Relaxed structures: In0.25Ga0.75As/AlAs0.8125Sb0.1875 on In0.25Ga0.75As(001)

Each layer is strained to the substrate's lattice, and an alloy is one quasirandom cell.

Bulk AlAs0.8125Sb0.1875, strained in its (001) plane (AlAs0.8125Sb0.1875), relaxed in r2SCAN+rVV10:
{"group": "Pmm2", "cell": {"a": 8.146, "b": 8.146, "c": 11.512}, "sites": [["Al", "2e", 0.2356, 0, 0.8072], ["Al", "2e", 0.2471, 0, 0.3151], ["Al", "2f", 0.2358, 0.5, 0.3077], ["Al", "2f", 0.2376, 0.5, 0.8054], ["Al", "2g", 0, 0.2482, 0.0601], ["Al", "2g", 0, 0.2493, 0.5582], ["Al", "2h", 0.5, 0.2382, 0.5689], ["Al", "2h", 0.5, 0.25, 0.0778], ["As", "1a", 0, 0, 0.4377], ["As", "1a", 0, 0, 0.9378], ["As", "1b", 0, 0.5, 0.4382], ["As", "1b", 0, 0.5, 0.9375], ["As", "1c", 0.5, 0, 0.4371], ["As", "4i", 0.2427, 0.2475, 0.1901], ["As", "4i", 0.2438, 0.2481, 0.6848], ["Sb", "1c", 0.5, 0, 0.9371], ["Sb", "1d", 0.5, 0.5, 0.4372], ["Sb", "1d", 0.5, 0.5, 0.9372]]}

A superlattice of the two layers (24 Al, 44 As, 17 Ga, 7 In and 4 Sb atoms), relaxed in r2SCAN:
96
Lattice="8.1459 0 0 0 8.1459 0 0 0 34.5493" pbc="T T T"
In 8.103 0.009 0.678
Ga 4.122 0.098 0.732
Ga 4.112 3.981 0.727
Ga 8.104 4.056 0.677
As 2.021 4.046 2.009
As 2.122 0.027 2.092
As 6.118 4.042 2.187
As 6.034 0.034 2.27
In 2.055 6.088 3.613
Ga 6.088 6.095 3.597
In 2.025 2.059 3.67
Ga 6.11 2.055 3.683
As 4.181 6.097 5.114
As 8.037 6.109 5.085
As 4.159 2.048 5.164
As 8.051 2.037 5.176
Ga 4.122 4.093 6.514
Ga 8.091 4.103 6.519
Ga 4.123 8.125 6.517
Ga 8.093 8.116 6.521
As 2.047 4.163 7.825
As 2.037 8.052 7.848
As 6.093 4.078 7.959
As 6.107 8.142 7.982
In 2.057 2.048 9.349
Ga 2.057 6.091 9.331
Ga 6.094 2.053 9.354
Ga 6.097 6.095 9.352
As 8.139 6.025 10.701
As 8.041 2.126 10.794
As 4.091 6.11 10.777
As 4.183 2.033 10.871
Ga 4.121 4.097 12.217
Ga 8.088 4.1 12.217
Ga 4.134 8.12 12.228
In 8.091 8.122 12.242
As 2.033 4.084 13.507
As 2.142 8.139 13.605
As 6.1 4.104 13.717
As 6.011 8.122 13.813
In 2.067 2.066 15.136
Ga 6.076 2.06 15.144
In 2.054 6.083 15.164
Ga 6.086 6.091 15.204
As 8.051 2.041 16.597
As 4.166 2.059 16.683
As 4.157 6.09 16.71
As 8.057 6.106 16.668
Al 4.106 0.007 18.047
Al 8.108 0.032 18.008
Al 8.107 4.042 18.017
Al 4.107 4.068 18.087
As 2.019 0.029 19.385
As 2.013 4.045 19.4
As 6.124 0.027 19.462
As 6.131 4.047 19.479
Al 1.945 6.113 20.748
Al 2.037 2.034 20.849
Al 6.202 6.113 20.802
Al 6.108 2.033 20.898
As 0.012 2.035 22.254
As 4.061 2.036 22.3
As 0.015 6.111 22.251
Sb 4.059 6.11 22.291
Al 0.007 0.004 23.642
Al 0.007 4.068 23.644
Al 4.067 0.094 23.801
Al 4.067 3.978 23.802
As 1.976 0.014 25.116
As 6.171 0.015 25.107
As 1.977 4.057 25.122
As 6.169 4.058 25.113
Al 1.912 2.032 26.521
Al 6.234 2.032 26.52
Al 1.928 6.113 26.501
Al 6.218 6.113 26.5
As 0.003 2.033 28.03
Sb 4.071 2.022 28.003
As 0.003 6.112 28.026
Sb 4.071 6.123 28.003
Al 0.007 0.013 29.442
Al 0.008 4.059 29.428
Al 4.067 4.073 29.595
Al 4.067 8.144 29.645
As 6.172 0.018 30.925
As 1.997 4.055 30.915
As 6.152 4.052 30.88
As 1.975 0.016 30.958
Al 6.217 6.088 32.249
Al 6.123 2.056 32.332
Al 1.933 6.089 32.302
Al 2.026 2.056 32.375
As 8.124 2.13 33.724
As 8.121 6.011 33.744
As 4.099 2.039 33.766
Sb 4.102 6.113 33.782
